Relaxed crystal structures

KLa2GeCl2 (P-3m1), relaxed in r2SCAN+rVV10:
{"group": "P-3m1", "cell": {"a": 4.344, "c": 10.739}, "sites": [["Ge", "1a", 0, 0, 0], ["La", "2d", "1/3", "2/3", 0.1503], ["Cl", "2d", "2/3", "1/3", 0.3329], ["K", "1b", 0, 0, 0.5]]}

CsLa2GeCl2 (P-3m1), relaxed in r2SCAN+rVV10:
{"group": "P-3m1", "cell": {"a": 4.38, "c": 11.464}, "sites": [["Ge", "1a", 0, 0, 0], ["La", "2d", "1/3", "2/3", 0.1407], ["Cl", "2d", "2/3", "1/3", 0.304], ["Cs", "1b", 0, 0, 0.5]]}
